Relaxed surfaces of Cu2ZnSiSSe3 (Pc)

Miller indices refer to the conventional cell with roughly a = 6.4 Å, b = 6.7 Å, c = 10.0 Å, beta = 129.5°. A slab's termination, or an adsorbate's site, needn't be the most stable one. Unless it was free, the lattice is the bulk crystal's, which may come from another functional.

A (010) slab with H added as an adsorbate (8 Cu, 1 H, 4 S, 12 Se, 4 Si and 4 Zn atoms, net moment 0.5 μB), relaxed in RPBE with the first 22 atoms held:
33
Lattice="6.4567 0 0 -0.004 7.896 0 0 0 25.48" pbc="T T F"
Se 3.968 1.897 5.741
Se 3.934 5.976 5.694
Cu 6.156 6.015 6.493
Zn 6.227 1.879 6.584
S 1.031 7.833 6.746
Si 3.265 7.847 6.831
Cu 3.434 3.972 7.067
Se 0.88 3.991 7.155
Cu 0.024 7.873 8.84
Se 4.038 0.071 9.053
S 4.25 3.948 9.279
Si 6.448 3.984 9.316
Se 0.8 2.023 10.291
Cu 3.258 2.101 10.256
Se 0.762 5.929 10.339
Zn 3.292 5.904 10.255
Se 3.992 1.981 12.642
Zn 0.066 1.956 12.725
Cu 0.027 6.049 12.724
Se 4.026 5.971 12.689
S 1.024 0 13.701
Si 3.222 0.036 13.664
Se 0.798 4.019 13.895
Cu 3.244 3.943 14.075
Se 4.046 0.048 15.828
Cu 0.085 7.878 15.913
Si 6.453 3.949 16.123
S 4.23 4.025 16.14
Cu 2.978 2.153 16.411
Se 0.752 2.047 17.201
Se 0.712 5.835 17.234
Zn 3.235 5.84 17.517
H 3.859 6.301 18.859

A (010) slab with H added as an adsorbate (8 Cu, 1 H, 4 S, 12 Se, 4 Si and 4 Zn atoms, net moment 1 μB), relaxed in RPBE with the first 22 atoms held:
33
Lattice="6.4567 0 0 -0.004 7.896 0 0 0 25.48" pbc="T T F"
Se 3.968 1.897 5.741
Se 3.934 5.976 5.694
Cu 6.156 6.015 6.493
Zn 6.227 1.879 6.584
S 1.031 7.833 6.746
Si 3.265 7.847 6.831
Cu 3.434 3.972 7.067
Se 0.88 3.991 7.155
Cu 0.024 7.873 8.84
Se 4.038 0.071 9.053
S 4.25 3.948 9.279
Si 6.448 3.984 9.316
Se 0.8 2.023 10.291
Cu 3.258 2.101 10.256
Se 0.762 5.929 10.339
Zn 3.292 5.904 10.255
Se 3.992 1.981 12.642
Zn 0.066 1.956 12.725
Cu 0.027 6.049 12.724
Se 4.026 5.971 12.689
S 1.024 0 13.701
Si 3.222 0.036 13.664
Se 0.687 3.979 13.952
Cu 3.167 4.051 14.239
H 2.544 5.466 14.779
Se 4.144 0.049 15.82
Cu 0.213 7.868 15.947
Si 0.041 3.871 16.246
S 4.303 3.862 16.399
Zn 2.962 5.85 16.397
Cu 2.998 2.045 16.548
Se 0.769 1.978 17.309
Se 0.719 5.819 17.344

A (010) slab with H added as an adsorbate (8 Cu, 1 H, 4 S, 12 Se, 4 Si and 4 Zn atoms), relaxed in RPBE with the first 22 atoms held:
33
Lattice="6.4567 0 0 -0.004 7.896 0 0 0 25.48" pbc="T T F"
Se 3.968 1.897 5.741
Se 3.934 5.976 5.694
Cu 6.156 6.015 6.493
Zn 6.227 1.879 6.584
S 1.031 7.833 6.746
Si 3.265 7.847 6.831
Cu 3.434 3.972 7.067
Se 0.88 3.991 7.155
Cu 0.024 7.873 8.84
Se 4.038 0.071 9.053
S 4.25 3.948 9.279
Si 6.448 3.984 9.316
Se 0.8 2.023 10.291
Cu 3.258 2.101 10.256
Se 0.762 5.929 10.339
Zn 3.292 5.904 10.255
Se 3.992 1.981 12.642
Zn 0.066 1.956 12.725
Cu 0.027 6.049 12.724
Se 4.026 5.971 12.689
S 1.024 0 13.701
Si 3.222 0.036 13.664
Se 0.723 4.013 13.967
Cu 3.186 3.953 14.083
Se 4.266 7.848 15.761
Cu 0.526 0.169 16.061
S 4.071 3.753 16.211
Si 6.3 3.972 16.166
Zn 2.937 5.787 16.354
Cu 2.738 1.711 16.601
H 1.962 0.256 16.866
Se 0.663 5.88 17.234
Se 0.54 2.253 17.463

A (010) slab with H added as an adsorbate (8 Cu, 1 H, 4 S, 12 Se, 4 Si and 4 Zn atoms), relaxed in RPBE with the first 22 atoms held:
33
Lattice="6.4567 0 0 -0.004 7.896 0 0 0 25.48" pbc="T T F"
Se 3.968 1.897 5.741
Se 3.934 5.976 5.694
Cu 6.156 6.015 6.493
Zn 6.227 1.879 6.584
S 1.031 7.833 6.746
Si 3.265 7.847 6.831
Cu 3.434 3.972 7.067
Se 0.88 3.991 7.155
Cu 0.024 7.873 8.84
Se 4.038 0.071 9.053
S 4.25 3.948 9.279
Si 6.448 3.984 9.316
Se 0.8 2.023 10.291
Cu 3.258 2.101 10.256
Se 0.762 5.929 10.339
Zn 3.292 5.904 10.255
Se 3.992 1.981 12.642
Zn 0.066 1.956 12.725
Cu 0.027 6.049 12.724
Se 4.026 5.971 12.689
S 1.024 0 13.701
Si 3.222 0.036 13.664
Se 0.807 4.005 13.909
Cu 3.217 3.93 14.132
Cu 6.406 7.159 15.552
Se 4.051 7.857 15.855
Si 0.021 3.732 16.232
S 4.199 3.841 16.221
Zn 2.876 5.738 16.401
Cu 3.048 2.005 16.78
H 0.403 0.862 17.254
Se 0.658 5.741 17.351
Se 1.029 2.014 17.98

A (010) slab with H added as an adsorbate (8 Cu, 1 H, 4 S, 12 Se, 4 Si and 4 Zn atoms, net moment 1 μB), relaxed in RPBE with the first 22 atoms held:
33
Lattice="6.4567 0 0 -0.004 7.896 0 0 0 25.48" pbc="T T F"
Se 3.968 1.897 5.741
Se 3.934 5.976 5.694
Cu 6.156 6.015 6.493
Zn 6.227 1.879 6.584
S 1.031 7.833 6.746
Si 3.265 7.847 6.831
Cu 3.434 3.972 7.067
Se 0.88 3.991 7.155
Cu 0.024 7.873 8.84
Se 4.038 0.071 9.053
S 4.25 3.948 9.279
Si 6.448 3.984 9.316
Se 0.8 2.023 10.291
Cu 3.258 2.101 10.256
Se 0.762 5.929 10.339
Zn 3.292 5.904 10.255
Se 3.992 1.981 12.642
Zn 0.066 1.956 12.725
Cu 0.027 6.049 12.724
Se 4.026 5.971 12.689
S 1.024 0 13.701
Si 3.222 0.036 13.664
Se 0.806 4.006 13.899
Cu 3.221 3.908 14.142
Cu 6.391 7.121 15.53
Se 4.043 7.85 15.857
Si 0.035 3.658 16.215
S 4.21 3.82 16.227
Zn 2.893 5.716 16.396
Cu 3.044 1.998 16.83
Se 0.659 5.686 17.305
H 0.441 0.86 17.538
Se 1.083 2.068 18.134

A (010) slab (8 Cu, 4 S, 12 Se, 4 Si and 4 Zn atoms), relaxed in RPBE with the first 22 atoms held:
32
Lattice="6.4567 0 0 -0.004 7.896 0 0 0 25.48" pbc="T T F"
Se 3.968 1.897 5.741
Se 3.934 5.976 5.694
Cu 6.156 6.015 6.493
Zn 6.227 1.879 6.584
S 1.031 7.833 6.746
Si 3.265 7.847 6.831
Cu 3.434 3.972 7.067
Se 0.88 3.991 7.155
Cu 0.024 7.873 8.84
Se 4.038 0.071 9.053
S 4.25 3.948 9.279
Si 6.448 3.984 9.316
Se 0.8 2.023 10.291
Cu 3.258 2.101 10.256
Se 0.762 5.929 10.339
Zn 3.292 5.904 10.255
Se 3.992 1.981 12.642
Zn 0.066 1.956 12.725
Cu 0.027 6.049 12.724
Se 4.026 5.971 12.689
S 1.024 0 13.701
Si 3.222 0.036 13.664
Se 0.809 4.019 13.925
Cu 3.253 3.925 14.14
Se 4.11 0.044 15.823
Cu 0.209 0.032 15.914
Si 0.04 3.903 16.15
S 4.262 3.889 16.231
Zn 2.995 5.826 16.392
Cu 2.93 2.07 16.479
Se 0.736 5.85 17.239
Se 0.711 2.033 17.287
